Relaxed surfaces of Mg4P6N12O (I-43m)

Miller indices refer to the conventional cell with roughly a = 8.1 Å. A slab's termination, or an adsorbate's site, needn't be the most stable one. Unless it was free, the lattice is the bulk crystal's, which may come from another functional.

A (111) slab (20 Mg, 60 N, 5 O and 30 P atoms), relaxed in r2SCAN with the first 46 atoms held:
115
Lattice="11.4429 0 0 5.7215 9.9098 0 0 0 26.2514" pbc="T T F"
P 4.291 0.826 10.916
P 7.152 0.826 10.916
P 2.861 3.303 10.916
P 8.582 3.303 10.916
P 4.291 5.781 10.916
P 7.152 5.781 10.916
Mg 11.443 1.964 11.39
Mg 7.422 8.928 11.39
Mg 15.463 8.928 11.39
Mg 11.443 6.607 11.832
O 0 0 12.084
N 4.131 0.624 12.525
N 7.312 0.624 12.525
N 2.606 3.266 12.525
N 8.837 3.266 12.525
N 4.196 6.021 12.525
N 7.247 6.021 12.525
N 11.443 3.598 12.68
N 8.837 8.111 12.68
N 14.048 8.111 12.68
N 9.917 5.726 12.942
N 12.968 5.726 12.942
N 11.443 8.368 12.942
P 10.013 4.129 13.252
P 12.873 4.129 13.252
P 8.582 6.607 13.252
P 14.304 6.607 13.252
P 10.013 9.084 13.252
P 12.873 9.084 13.252
Mg 4.021 2.321 13.725
Mg 7.422 2.321 13.725
Mg 5.721 5.267 13.725
Mg 0 0 14.167
O 5.721 3.303 14.42
N 9.852 3.927 14.861
N 13.033 3.927 14.861
N 8.327 6.569 14.861
N 14.559 6.569 14.861
N 9.917 9.324 14.861
N 12.968 9.324 14.861
N 2.606 1.504 15.016
N 8.837 1.504 15.016
N 5.721 6.901 15.016
N 11.443 1.761 15.278
N 7.247 9.029 15.278
N 15.639 9.029 15.278
Mg 0.459 0.265 7.47
N 9.779 4.027 7.748
N 8.377 6.455 7.748
N 13.309 4.004 7.848
N 10.122 9.523 7.848
N 2.235 1.29 7.968
N 8.83 1.474 7.961
N 5.692 6.91 7.961
N 11.392 2.178 8.064
N 7.583 8.777 8.064
N 14.226 7.492 8.166
N 13.601 8.574 8.166
P 9.875 2.64 8.494
P 12.928 2.646 8.514
P 7.224 7.232 8.494
P 8.755 9.873 8.514
N 16.082 9.285 8.601
P 8.904 0.104 8.698
P 4.542 7.659 8.698
Mg 9.798 5.657 8.944
Mg 13.127 5.632 8.984
Mg 11.441 8.553 8.984
Mg 5.731 3.309 9.701
O 11.479 6.627 9.734
N 9.868 2.661 10.169
N 12.992 2.689 10.187
N 7.238 7.215 10.169
N 15.606 7.248 10.218
N 8.825 9.906 10.187
N 14.08 9.891 10.218
N 5.741 0.285 10.34
N 3.117 4.83 10.34
N 8.317 4.802 10.34
N 4.211 2.431 10.628
N 7.24 2.417 10.637
N 5.713 5.061 10.637
P 8.577 0.006 15.531
P 4.294 7.425 15.531
P 2.875 0.007 15.593
P 1.444 2.487 15.593
P 10.018 2.502 15.597
P 7.175 7.425 15.597
Mg 9.737 5.622 16.076
Mg 13.027 5.617 16.053
Mg 11.377 8.473 16.053
O 11.402 6.583 16.336
Mg 5.719 3.302 16.526
N 9.911 2.708 17.21
N 12.954 2.749 17.193
N 7.3 7.229 17.21
N 15.551 7.211 17.181
N 8.858 9.843 17.193
N 14.02 9.862 17.181
N 8.328 4.808 17.421
N 4.173 2.409 17.534
N 5.688 0.178 17.551
P 7.065 0.899 17.556
N 2.999 4.837 17.551
P 4.311 5.668 17.556
N 7.246 2.431 17.693
N 5.728 5.06 17.693
Mg 15.716 9.074 17.908
P 4.18 0.84 18.144
P 2.817 3.2 18.144
Mg 11.469 1.86 18.15
P 8.688 3.351 18.156
P 7.246 5.848 18.156
Mg 7.345 9.002 18.15
O 0.039 0.022 18.615
